Relaxed surfaces of WSi (P4/nmm)

Miller indices refer to the conventional cell with roughly a = 3.2 Å, c = 5.7 Å. A slab's termination, or an adsorbate's site, needn't be the most stable one. Unless it was free, the lattice is the bulk crystal's, which may come from another functional.

A (110) slab (8 Si and 8 W atoms), relaxed in r2SCAN:
16
Lattice="4.4804 0 0 0 5.5761 0 0 0 21.4606" pbc="T T F"
Si 2.24 2.037 7.251
Si 0 3.54 7.251
W 0 0.745 7.484
W 2.24 4.831 7.484
W 2.24 0.837 9.646
Si 0 2.138 9.569
Si 2.24 3.438 9.569
W 0 4.739 9.646
W 0 0.837 11.814
W 2.24 4.739 11.814
Si 2.24 2.138 11.892
Si 0 3.438 11.892
W 2.24 0.745 13.976
W 0 4.831 13.976
Si 0 2.037 14.209
Si 2.24 3.54 14.209

A (110) slab with C added as an adsorbate (1 C, 16 Si and 16 W atoms), relaxed in r2SCAN with the first 16 atoms held:
33
Lattice="4.4804 5.5761 0 -4.4804 5.5761 0 0 0 21.4606" pbc="T T F"
Si 0 3.54 6.001
Si -2.24 7.613 6.001
Si 2.24 7.613 6.001
Si 0 9.116 6.001
W 0 0.745 6.234
W -2.24 4.831 6.234
W 2.24 4.831 6.234
W 0 6.321 6.234
Si 0 2.138 8.319
Si -2.24 3.438 8.319
Si 2.24 3.438 8.319
Si 0 7.715 8.319
W 0 4.739 8.396
W -2.24 6.413 8.396
W 2.24 6.413 8.396
W 0 10.315 8.396
W 0.018 0.838 10.598
W -2.24 4.74 10.573
W 2.24 4.726 10.572
W -0.018 6.414 10.598
Si -2.24 7.744 10.579
Si 2.24 7.672 10.582
Si -0.01 3.461 10.651
Si 0.01 9.038 10.651
W 2.24 6.235 12.726
W -0.193 4.782 12.81
W -2.24 6.59 12.771
W 0.193 10.358 12.81
Si -0.057 2.028 12.934
Si -2.24 3.143 12.858
Si 0.057 7.604 12.934
Si 2.24 3.654 13.065
C -2.24 4.786 13.645

A (110) slab (16 Si and 16 W atoms), relaxed in r2SCAN with the first 16 atoms held:
32
Lattice="4.4804 5.5761 0 -4.4804 5.5761 0 0 0 21.4606" pbc="T T F"
Si 0 3.54 6.001
Si -2.24 7.613 6.001
Si 2.24 7.613 6.001
Si 0 9.116 6.001
W 0 0.745 6.234
W -2.24 4.831 6.234
W 2.24 4.831 6.234
W 0 6.321 6.234
Si 0 2.138 8.319
Si -2.24 3.438 8.319
Si 2.24 3.438 8.319
Si 0 7.715 8.319
W 0 4.739 8.396
W -2.24 6.413 8.396
W 2.24 6.413 8.396
W 0 10.315 8.396
W 0 0.836 10.563
Si 0 3.436 10.641
W -2.24 4.739 10.563
W 2.24 4.737 10.563
W 0 6.412 10.563
Si -2.24 7.713 10.643
Si 2.24 7.716 10.642
Si 0 9.012 10.641
W -0.001 4.829 12.725
W -2.24 6.321 12.727
W 2.24 6.319 12.724
W 0.001 10.405 12.725
Si 0 2.033 12.96
Si -2.24 3.542 12.958
Si 2.24 3.539 12.959
Si 0 7.609 12.96

A (110) slab with O added as an adsorbate (1 O, 16 Si and 16 W atoms), relaxed in r2SCAN with the first 16 atoms held:
33
Lattice="4.4804 5.5761 0 -4.4804 5.5761 0 0 0 21.4606" pbc="T T F"
Si 0 3.54 6.001
Si -2.24 7.613 6.001
Si 2.24 7.613 6.001
Si 0 9.116 6.001
W 0 0.745 6.234
W -2.24 4.831 6.234
W 2.24 4.831 6.234
W 0 6.321 6.234
Si 0 2.138 8.319
Si -2.24 3.438 8.319
Si 2.24 3.438 8.319
Si 0 7.715 8.319
W 0 4.739 8.396
W -2.24 6.413 8.396
W 2.24 6.413 8.396
W 0 10.315 8.396
W 0.006 0.843 10.589
Si 0.004 3.441 10.632
W -2.229 4.739 10.56
W 2.241 4.732 10.557
W 0.005 6.425 10.56
Si -2.237 7.716 10.639
Si 2.243 7.722 10.625
Si 0.008 9.029 10.634
W -0.049 4.789 12.738
W 2.164 6.332 12.692
W -2.222 6.372 12.734
W 0.013 10.431 12.744
Si -2.291 3.505 12.933
Si -0.003 7.65 12.923
Si -0.195 2.088 13.05
Si 2.275 3.621 12.95
O 0.721 0.988 14.044

A (110) slab with O added as an adsorbate (1 O, 16 Si and 16 W atoms), relaxed in r2SCAN with the first 16 atoms held:
33
Lattice="4.4804 5.5761 0 -4.4804 5.5761 0 0 0 21.4606" pbc="T T F"
Si 0 3.54 6.001
Si -2.24 7.613 6.001
Si 2.24 7.613 6.001
Si 0 9.116 6.001
W 0 0.745 6.234
W -2.24 4.831 6.234
W 2.24 4.831 6.234
W 0 6.321 6.234
Si 0 2.138 8.319
Si -2.24 3.438 8.319
Si 2.24 3.438 8.319
Si 0 7.715 8.319
W 0 4.739 8.396
W -2.24 6.413 8.396
W 2.24 6.413 8.396
W 0 10.315 8.396
W -0.023 0.839 10.59
Si -0.01 3.45 10.638
W -2.24 4.743 10.565
W 2.24 4.703 10.588
W 0.023 6.416 10.59
Si -2.24 7.661 10.585
Si 2.24 7.735 10.61
Si 0.01 9.026 10.638
W -2.24 6.246 12.721
W 2.24 6.42 12.72
Si 2.24 3.274 12.802
W 0.101 4.771 12.764
W -0.101 10.347 12.764
Si 0.028 2.025 12.964
Si -2.24 3.55 12.977
Si -0.028 7.601 12.964
O 2.24 4.602 13.931
